Relaxed structures: Pnma MoO3(100) on C2/m As2Te3(001)

4 cells of MoO3(100) on 2 of As2Te3(001), with [001] along [010]; the film is strained by +3.1% and −0.6% in the plane and −0.2% along its normal. The learned potential PET-MAD placed the film on the substrate, for up to three pairs of terminations. DFT then relaxed up to 6 Å on each side of the interface, with the rest of the substrate held and the rest of the film rigid, and the same atoms of each slab alone.

The strained slab of Pnma MoO3(100) alone (24 Mo and 72 O atoms), relaxed in r2SCAN+rVV10:
96
Lattice="4.0217 0 0 0 14.6534 0 0 0 33.6" pbc="T T F"
O 1.049 0.816 6.976
O 1.049 4.479 6.976
O 1.049 8.142 6.976
O 1.049 11.806 6.976
Mo 0.831 0.816 8.628
Mo 0.831 4.479 8.628
Mo 0.831 8.142 8.628
Mo 0.831 11.806 8.628
O 3.127 0.816 8.811
O 3.127 4.479 8.811
O 3.127 8.142 8.811
O 3.127 11.806 8.811
O 1.182 2.648 9.167
O 1.182 6.311 9.167
O 1.182 9.975 9.167
O 1.182 13.638 9.167
O 1.22 0.812 10.948
O 1.221 4.475 10.948
O 1.221 8.139 10.948
O 1.22 11.802 10.948
O 3.295 2.644 11.296
O 3.295 6.308 11.295
O 3.295 9.971 11.296
O 3.295 13.634 11.296
Mo 1.574 2.644 11.482
Mo 1.574 6.307 11.482
Mo 1.574 9.97 11.482
Mo 1.574 13.634 11.482
O 1.358 2.643 13.139
O 1.358 6.307 13.139
O 1.358 9.97 13.139
O 1.358 13.633 13.139
O 3.385 0.817 13.751
O 3.385 4.48 13.751
O 3.385 8.144 13.751
O 3.385 11.807 13.751
Mo 3.587 0.803 15.414
Mo 3.587 4.466 15.414
Mo 3.587 8.129 15.414
Mo 3.587 11.793 15.414
O 1.286 0.766 15.608
O 1.286 4.429 15.608
O 1.286 8.093 15.608
O 1.286 11.756 15.608
O 3.238 2.624 15.95
O 3.238 6.287 15.95
O 3.238 9.951 15.95
O 3.238 13.614 15.95
O 3.227 0.797 17.737
O 3.227 4.46 17.737
O 3.227 8.124 17.737
O 3.227 11.787 17.737
O 1.156 2.649 18.085
O 1.156 6.312 18.085
O 1.156 9.976 18.085
O 1.156 13.639 18.085
Mo 2.877 2.625 18.274
Mo 2.877 6.288 18.274
Mo 2.877 9.951 18.274
Mo 2.877 13.615 18.274
O 3.078 2.616 19.937
O 3.078 6.28 19.937
O 3.078 9.943 19.937
O 3.078 13.606 19.937
O 1.085 0.789 20.538
O 1.085 4.452 20.538
O 1.085 8.116 20.538
O 1.085 11.779 20.538
Mo 0.881 0.789 22.2
Mo 0.881 4.453 22.2
Mo 0.881 8.116 22.2
Mo 0.881 11.779 22.2
O 3.183 0.79 22.395
O 3.183 4.454 22.395
O 3.183 8.117 22.395
O 3.183 11.78 22.395
O 1.232 2.622 22.732
O 1.232 6.285 22.732
O 1.232 9.948 22.732
O 1.232 13.612 22.732
O 1.239 0.79 24.526
O 1.239 4.453 24.526
O 1.239 8.117 24.526
O 1.239 11.78 24.526
O 3.314 2.623 24.895
O 3.314 6.286 24.895
O 3.314 9.95 24.895
O 3.314 13.613 24.895
Mo 1.588 2.623 25.073
Mo 1.588 6.286 25.073
Mo 1.588 9.949 25.073
Mo 1.588 13.613 25.073
O 1.366 2.62 26.725
O 1.366 6.284 26.725
O 1.366 9.947 26.725
O 1.366 13.61 26.725
